Relaxed surfaces of Sm3ScSe4O25H12 (P1)

Miller indices refer to the conventional cell with roughly a = 9.4 Å, b = 7.2 Å, c = 7.5 Å, alpha = 104.5°, beta = 87.4°, gamma = 89.0°. A slab's termination, or an adsorbate's site, needn't be the most stable one. Unless it was free, the lattice is the bulk crystal's, which may come from another functional.

A (001) slab (24 H, 50 O, 2 Sc, 8 Se and 6 Sm atoms), relaxed in r2SCAN+rVV10 with the first 42 atoms held:
90
Lattice="7.142 0 0 -0.2295 9.489 0 0 0 30.021" pbc="T T F"
Sc 1.651 2.795 12.134
Sm 5.069 7.378 12.163
O 6.588 2.82 12.417
O 2.749 7.569 12.426
O 4.014 2.853 12.618
O 0.236 7.417 12.63
O 5.287 0.129 12.695
O 1.773 4.742 12.678
O 5.373 5.162 12.87
O 1.599 0.387 12.959
Se 5.36 3.588 13.284
Se 1.503 8.299 13.272
H 2.11 4.891 13.574
O 5.179 0.792 13.958
H 6.005 0.552 14.441
O 1.527 2.7 14.373
H 0.734 2.23 14.685
O 4.789 7.389 14.656
H 2.241 2.183 14.811
H 4.095 6.716 14.84
O 1.683 7.949 14.85
O 5.619 3.45 14.875
H 3.922 0.787 14.953
H 6.954 5.066 15.098
H 5.584 6.997 15.068
O 3.078 5.317 15.245
H 0.657 6.407 15.277
H 2.629 0.055 15.431
O 0.097 0.595 15.51
O 3.161 0.863 15.597
O -0.106 5.889 15.608
H 3.573 8.075 16.705
H 6.405 3.133 16.813
Se 3.228 4.915 16.808
Se 7.028 0.205 17.07
O 3.296 3.317 17.061
O 6.706 8.091 17.289
O 4.532 5.708 17.486
O 6.803 3.504 17.609
O 3.269 8.372 17.569
O 5.727 0.998 17.715
O 2.004 5.605 17.71
H 4.892 2.278 8.013
O 4.687 5.703 8.088
H 2.877 6.04 8.131
H 1.745 7.099 8.058
O 2.092 0.828 8.237
H 3.826 1.161 8.166
O 4.761 1.391 8.369
O 1.951 6.221 8.4
H 5.193 8.472 9.444
H 1.07 3.452 9.631
Se 5.047 5.31 9.611
Se 1.716 0.565 9.787
O 5.288 3.709 9.797
O 1.35 8.462 10.096
O 6.349 6.16 10.222
O 0.354 1.367 10.284
O 4.925 8.755 10.323
O 1.468 3.882 10.393
O 3.845 5.873 10.622
O 2.832 1.355 10.77
Sm 5.205 1.497 10.82
Sm 1.507 6.128 10.843
O 1.068 0.949 17.982
Sm 3.412 1.117 18.073
Sm 6.835 5.755 18.075
Sc 6.918 2.401 19.346
Sm 3.289 7.013 19.378
O 4.721 2.572 19.524
O 0.953 7.266 19.574
O 2.188 2.402 19.894
O -0.066 4.348 19.906
O 5.601 7.041 19.907
O 3.433 9.228 19.93
O 6.926 0.038 20.234
O 3.361 4.814 20.178
Se 3.511 3.222 20.509
Se 6.88 7.94 20.514
H 0.11 4.556 20.827
O 3.991 0.257 21.235
O 6.592 2.235 21.582
H 6.615 1.274 21.719
H 3.355 9.077 21.811
H 5.697 2.507 21.878
O 2.754 7.167 21.87
O 3.886 3.027 22.063
H 1.792 7.242 22.077
O 0.05 7.596 22.064
H 3.095 6.428 22.386

A (110) slab (24 H, 50 O, 2 Sc, 8 Se and 6 Sm atoms), relaxed in r2SCAN+rVV10 with the first 33 atoms held:
90
Lattice="7.4616 0 0 2.1778 11.5361 0 0 0 27.1899" pbc="T T F"
O 5.634 7.051 11.529
Sc 7.926 10.551 11.919
Sm 6.883 4.93 11.987
H 3.188 11.051 11.955
H 2.286 5.517 12.056
O 2.998 7.143 12.128
O 1.903 4.62 12.186
O 2.668 10.287 12.26
O 2.048 1.045 12.538
Se 4.494 7.101 12.749
Se 3.63 1.194 12.865
H 2.126 4.424 13.118
H 2.942 10.233 13.204
O 6.681 0.85 13.417
O 4.791 5.612 13.444
O 6.352 11.299 13.53
O 7.605 6.435 13.636
O 3.945 2.509 13.759
O 4.803 8.316 13.773
O 6.765 3.536 13.883
O 7.811 9.108 13.85
Se 7.031 2.002 14.491
Se 8.088 7.645 14.611
O 3.543 10.654 14.838
H 1.377 0.099 14.854
O 2.348 4.424 15.009
O 1.07 1.898 15.109
O 2.11 7.324 15.17
H 1.814 3.641 15.259
Sm 4.793 4.21 15.344
H 1.916 5.231 15.334
Sm 5.836 9.855 15.31
H 2.736 10.413 15.377
O 6.866 6.632 7.724
O 6.278 0.744 7.828
H 4.415 7.925 7.791
O 1.589 4.946 7.856
H 3.039 3.552 8.308
O 6.552 4.011 8.321
O 7.973 9.666 8.339
Se 7.577 5.297 8.388
O 3.052 10.601 8.523
O 4.61 8.468 8.562
H 3.953 9.209 8.564
Se 8.943 10.952 8.658
O 3.319 2.841 8.909
H 2.517 2.723 9.459
Sm 5.621 2.309 9.613
Sm 6.74 8.137 9.64
O 7.662 5.866 10.001
O 8.646 11.532 10.236
O 0.99 2.258 10.337
H 5.546 10.67 10.702
O 6.202 9.998 10.902
O 7.322 2.883 10.989
O 5.055 4.054 10.997
H 1.374 1.771 11.102
O 8.352 8.734 11.106
H 4.134 4.226 11.221
H 1.744 8.353 11.361
O 4.509 1.161 11.458
O 5.96 2.034 15.793
O 6.999 7.772 15.892
H 3.675 6.781 16.216
O 4.375 6.152 16.435
O 8.953 10.076 16.492
O 3.279 0.222 16.575
H 2.447 0.707 16.623
O 7.602 10.509 16.76
O 6.466 4.838 16.872
O 3.849 3.091 17.132
H 7.228 4.313 17.149
O 4.89 8.731 17.091
H 9.167 9.437 17.214
Sc 6.005 6.747 17.461
Sm 5.028 1.048 17.685
O 1.279 2.734 17.887
O 2.504 8.331 18.268
Se 2.762 3.155 18.449
H 0.429 1.441 18.459
O 7.967 6.56 18.505
H 8.693 7.227 18.484
Se 4.068 8.71 18.575
O 7.23 0.722 18.66
H 8.434 5.748 18.771
H 2.478 11.49 18.929
O 2.733 4.617 19.118
O 4.941 7.427 19.196
O 3.475 1.922 19.309
O 4.196 10.121 19.335
